Relaxed structures: I41/amd ThSiO4(110) on I4/mmm Ca4P2O(001)

3 cells of ThSiO4(110) on 5 of Ca4P2O(001), with [001] along [1-10]; the film is strained by +4.9% and +0.1% in the plane and −4.4% along its normal. The learned potential PET-MAD placed the film on the substrate, for up to three pairs of terminations. DFT then relaxed up to 6 Å on each side of the interface, with the rest of the substrate held and the rest of the film rigid, and the same atoms of each slab alone.

The interface (60 Ca, 111 O, 30 P, 24 Si and 24 Th atoms), relaxed in r2SCAN+rVV10:
249
Lattice="4.4829 4.4829 0 -13.4488 8.9659 0 0 0 56" pbc="T T F"
Ca 0.003 0.005 7.618
Ca -4.481 4.488 7.618
Ca 0.002 4.488 7.618
Ca -8.963 8.971 7.618
Ca -4.481 8.971 7.618
P -2.247 2.239 8.067
P 2.236 2.239 8.067
P -6.73 6.722 8.067
P -2.247 6.722 8.067
P -6.73 11.205 8.067
Ca -0.003 2.241 10.131
O -4.484 4.481 10.088
Ca -2.244 4.482 10.129
O -0.001 4.481 10.088
Ca 2.239 4.482 10.129
O 4.482 4.481 10.088
Ca -8.969 6.724 10.131
Ca -4.486 6.724 10.131
Ca -0.003 6.724 10.131
Ca -11.21 8.965 10.129
O -8.967 8.964 10.088
Ca -6.727 8.965 10.129
O -4.484 8.964 10.088
Ca -2.244 8.965 10.129
Ca -8.969 11.207 10.131
P -2.241 2.241 12.188
P 2.241 2.242 12.188
P -6.724 6.724 12.188
P -2.242 6.724 12.188
P -6.724 11.207 12.188
Ca 0 0 12.747
Ca -4.483 4.483 12.747
Ca 0 4.483 12.747
Ca -8.966 8.966 12.747
Ca -4.483 8.966 12.747
Ca -2.241 2.241 15.051
Ca 2.241 2.242 15.051
Ca -6.724 6.724 15.051
Ca -2.242 6.724 15.051
Ca -6.724 11.207 15.051
P 0 0 15.61
P -4.483 4.483 15.61
P 0 4.483 15.61
P -8.966 8.966 15.61
P -4.483 8.966 15.61
O -2.241 2.241 17.651
Ca 0 2.242 17.651
O 2.241 2.242 17.651
Ca -6.724 4.483 17.651
Ca -2.242 4.483 17.651
Ca 2.241 4.483 17.651
Ca -8.966 6.724 17.651
O -6.724 6.724 17.651
Ca -4.483 6.724 17.651
O -2.242 6.724 17.651
Ca 0 6.724 17.651
Ca -11.207 8.966 17.651
Ca -6.724 8.966 17.651
Ca -8.966 11.207 17.651
O -6.724 11.207 17.651
P 0 0 19.692
P -4.483 4.483 19.692
P 0 4.483 19.692
P -8.966 8.966 19.692
P -4.483 8.966 19.692
Ca -2.241 2.241 20.252
Ca 2.241 2.242 20.252
Ca -6.724 6.724 20.252
Ca -2.242 6.724 20.252
Ca -6.724 11.207 20.252
Ca 0 0 22.555
Ca -4.483 4.483 22.555
Ca 0 4.483 22.555
Ca -8.966 8.966 22.555
Ca -4.483 8.966 22.555
P -2.241 2.241 23.114
P 2.241 2.242 23.114
P -6.724 6.724 23.114
P -2.242 6.724 23.114
P -6.724 11.207 23.114
O 4.43 4.431 25.041
Ca -8.941 6.762 24.997
Ca -11.234 8.903 25.029
O -8.965 8.966 25.012
Ca -6.697 9.029 25.031
O -4.43 9.018 25.043
Ca -8.99 11.17 24.995
Ca -6.659 4.473 25.07
Ca 2.176 4.49 25.071
Ca -0.058 2.207 25.193
O -4.444 4.514 25.219
O -0.041 4.452 25.208
Ca -4.426 6.758 25.195
Ca 0.001 6.723 25.543
Ca -2.241 4.483 25.597
P -6.724 11.208 26.977
P -6.731 7.175 27.248
P -11.2 10.758 27.243
P -2.173 1.829 27.49
P -2.31 7.131 27.491
Ca -8.966 8.967 27.475
Ca -4.513 9.293 27.468
Ca -8.935 13.121 27.467
Ca 0.696 3.904 28.228
Ca -5.176 5.054 28.22
O -4.807 9.826 29.603
O -8.651 12.578 29.602
O -3.662 4.305 29.718
O -0.829 4.651 29.719
O 2.087 3.159 30.064
O -6.578 5.794 30.06
Si -2.245 4.477 30.507
Th -0.006 6.72 30.493
Si -8.092 5.76 30.625
Th -5.963 8.044 30.594
Th -11.977 9.873 30.598
Si -9.847 12.158 30.625
O -8.172 7.317 31.261
O -9.766 10.6 31.259
O -2.331 3.07 31.392
O -2.162 5.883 31.393
O 3.898 4.414 31.689
O -3.905 9.019 31.686
O -11.088 8.116 31.97
O -6.852 9.801 31.969
O -5.326 3.795 32.097
O 0.834 5.159 32.096
O 0.605 2.365 32.158
O -5.098 6.587 32.157
Si -6.729 11.2 32.849
Th -8.969 8.959 32.915
Th -1.529 1.534 33.021
Si 0.722 3.783 32.981
Si -5.217 5.171 32.981
Th -2.964 7.418 33.022
O -9.838 6.825 33.751
O -8.104 11.092 33.75
O -0.66 3.689 33.853
O 2.079 3.855 33.893
O -6.574 5.098 33.891
O -3.835 5.264 33.855
O 0.098 0.639 34.544
O -3.119 2.348 34.519
O -1.375 6.604 34.522
O -7.352 8.112 34.478
O -4.592 8.313 34.541
O -10.59 9.806 34.475
Th -2.248 4.476 35.389
Th -8.225 5.97 35.389
Si -0.004 6.716 35.389
Si -5.982 8.21 35.389
Si -11.959 9.705 35.389
Th -9.72 11.947 35.389
O 1.606 2.11 36.279
O -4.372 3.605 36.279
O -0.115 5.342 36.276
O -6.092 6.836 36.276
O -12.069 8.331 36.276
O -5.866 9.582 36.279
O -1.383 2.859 36.908
O 2.873 4.597 36.91
O -3.104 6.091 36.91
O -9.082 7.586 36.91
O -2.877 8.837 36.908
O -8.854 10.331 36.908
Si -1.499 1.489 37.798
Th 0.743 3.731 37.799
Th -5.234 5.225 37.799
Si -2.993 7.466 37.798
Si -8.97 8.96 37.798
Th -6.729 11.202 37.799
O -0.13 1.602 38.691
O 1.61 5.862 38.682
O -4.367 7.356 38.682
O -1.624 7.579 38.691
O -10.344 8.85 38.682
O -7.602 9.073 38.691
O 2.357 2.872 39.323
O -3.62 4.366 39.323
O -0.877 4.59 39.313
O -6.855 6.085 39.313
O -5.115 10.344 39.323
O -8.349 12.062 39.313
Si -2.246 4.474 40.207
Si -8.223 5.969 40.207
Th -0.007 6.717 40.207
Th -5.984 8.212 40.207
Th -11.961 9.706 40.207
Si -9.717 11.946 40.207
O -2.356 3.1 41.094
O 3.847 4.352 41.098
O -2.13 5.846 41.098
O -8.107 7.34 41.098
O -3.851 9.078 41.094
O -9.828 10.572 41.094
O 0.631 2.356 41.728
O -5.346 3.85 41.728
O 0.859 5.101 41.726
O -5.118 6.595 41.726
O -11.096 8.089 41.726
O -6.84 9.827 41.728
Th -1.499 1.489 42.617
Si 0.743 3.73 42.616
Si -5.235 5.224 42.616
Th -2.993 7.467 42.617
Th -8.97 8.961 42.617
Si -6.729 11.202 42.616
O -0.63 3.617 43.495
O 2.111 3.847 43.501
O -6.607 5.112 43.495
O -3.866 5.341 43.501
O -9.843 6.835 43.501
O -8.101 11.089 43.495
O 0.125 0.631 44.12
O -3.123 2.349 44.118
O -1.37 6.608 44.12
O -7.347 8.103 44.12
O -4.617 8.326 44.118
O -10.594 9.82 44.118
Th -2.245 4.477 45.013
Th -8.222 5.972 45.013
Si -0.005 6.719 45.006
Si -5.982 8.213 45.006
Si -11.959 9.707 45.006
Th -9.717 11.949 45.013
O 1.563 2.136 45.878
O -4.414 3.63 45.878
O -0.079 5.326 45.878
O -6.056 6.82 45.878
O -12.033 8.314 45.878
O -5.908 9.607 45.878
O -1.534 2.896 46.583
O 3.02 4.564 46.577
O -2.957 6.058 46.577
O -8.934 7.553 46.577
O -3.029 8.873 46.583
O -9.006 10.368 46.583
Th 0.743 3.731 47.333
Th -5.234 5.225 47.333
Th -6.728 11.202 47.333
Si -1.498 1.488 47.517
Si -2.992 7.465 47.517
Si -8.97 8.959 47.517
O -0.145 1.908 48.324
O 1.631 5.547 48.32
O -4.346 7.041 48.32
O -1.639 7.885 48.324
O -10.324 8.535 48.32
O -7.617 9.379 48.324

The strained slab of I41/amd ThSiO4(110) alone (96 O, 24 Si and 24 Th atoms), relaxed in r2SCAN+rVV10:
144
Lattice="4.4829 4.4829 0 -13.4488 8.9659 0 0 0 32" pbc="T T F"
O 2.381 2.581 6.656
O -3.597 4.075 6.656
O -0.897 4.869 6.656
O -6.874 6.363 6.656
O -5.091 10.053 6.656
O -8.368 12.341 6.656
Si -2.247 4.472 7.476
Si -8.224 5.966 7.476
Si -9.718 11.944 7.476
Th -0.006 6.714 7.627
Th -5.983 8.208 7.627
Th -11.96 9.702 7.627
O -2.212 3.066 8.401
O 3.696 4.384 8.402
O -2.281 5.878 8.402
O -8.258 7.372 8.402
O -3.707 9.043 8.401
O -9.684 10.537 8.401
O 0.663 2.332 9.106
O -5.314 3.826 9.106
O 0.82 5.118 9.105
O -5.157 6.612 9.105
O -11.134 8.106 9.105
O -6.809 9.804 9.106
Th -1.5 1.484 9.982
Si 0.741 3.725 9.977
Si -5.236 5.22 9.977
Th -2.994 7.461 9.982
Th -8.972 8.955 9.982
Si -6.731 11.197 9.977
O -0.628 3.616 10.864
O 2.109 3.834 10.866
O -6.605 5.111 10.864
O -3.868 5.329 10.866
O -9.845 6.823 10.866
O -8.1 11.088 10.864
O 0.118 0.624 11.498
O -3.119 2.344 11.495
O -1.376 6.601 11.498
O -7.353 8.096 11.498
O -4.614 8.321 11.495
O -10.591 9.816 11.495
Th -2.249 4.473 12.386
Th -8.226 5.967 12.386
Si -0.005 6.713 12.386
Si -5.982 8.207 12.386
Si -11.959 9.701 12.386
Th -9.72 11.944 12.386
O 1.605 2.107 13.276
O -4.372 3.601 13.276
O -0.116 5.339 13.273
O -6.093 6.833 13.273
O -12.07 8.327 13.273
O -5.867 9.579 13.276
O -1.383 2.856 13.905
O 2.872 4.594 13.907
O -3.105 6.088 13.907
O -9.082 7.582 13.907
O -2.878 8.833 13.905
O -8.855 10.328 13.905
Si -1.499 1.486 14.795
Th 0.742 3.728 14.796
Th -5.235 5.222 14.796
Si -2.994 7.463 14.795
Si -8.971 8.957 14.795
Th -6.729 11.199 14.796
O -0.131 1.598 15.688
O 1.609 5.858 15.679
O -4.368 7.353 15.679
O -1.625 7.576 15.688
O -10.345 8.847 15.679
O -7.602 9.07 15.688
O 2.356 2.869 16.32
O -3.621 4.363 16.32
O -0.878 4.587 16.31
O -6.855 6.081 16.31
O -5.115 10.34 16.32
O -8.35 12.059 16.31
Si -2.246 4.471 17.204
Si -8.224 5.965 17.204
Th -0.007 6.714 17.204
Th -5.984 8.208 17.204
Th -11.962 9.703 17.204
Si -9.718 11.943 17.204
O -2.357 3.097 18.091
O 3.846 4.349 18.095
O -2.131 5.843 18.095
O -8.108 7.337 18.095
O -3.851 9.075 18.091
O -9.829 10.569 18.091
O 0.631 2.352 18.725
O -5.346 3.847 18.725
O 0.858 5.098 18.723
O -5.119 6.592 18.723
O -11.096 8.086 18.723
O -6.841 9.824 18.725
Th -1.499 1.486 19.614
Si 0.742 3.727 19.613
Si -5.235 5.221 19.613
Th -2.994 7.463 19.614
Th -8.971 8.958 19.614
Si -6.73 11.198 19.613
O -0.63 3.614 20.491
O 2.111 3.843 20.498
O -6.608 5.108 20.491
O -3.866 5.338 20.498
O -9.844 6.832 20.498
O -8.102 11.085 20.491
O 0.124 0.628 21.117
O -3.124 2.346 21.115
O -1.37 6.605 21.117
O -7.348 8.099 21.117
O -4.618 8.323 21.115
O -10.595 9.817 21.115
Th -2.246 4.474 22.01
Th -8.223 5.968 22.01
Si -0.005 6.715 22.003
Si -5.983 8.21 22.003
Si -11.96 9.704 22.003
Th -9.717 11.946 22.01
O 1.563 2.132 22.875
O -4.415 3.627 22.875
O -0.08 5.323 22.875
O -6.057 6.817 22.875
O -12.034 8.311 22.875
O -5.909 9.604 22.875
O -1.535 2.893 23.579
O 3.019 4.561 23.574
O -2.958 6.055 23.574
O -8.935 7.549 23.574
O -3.029 8.87 23.579
O -9.007 10.364 23.579
Th 0.743 3.727 24.329
Th -5.234 5.221 24.329
Th -6.729 11.199 24.329
Si -1.499 1.485 24.513
Si -2.993 7.462 24.513
Si -8.97 8.956 24.513
O -0.146 1.904 25.321
O 1.63 5.543 25.317
O -4.347 7.038 25.317
O -1.64 7.882 25.321
O -10.324 8.532 25.317
O -7.617 9.376 25.321
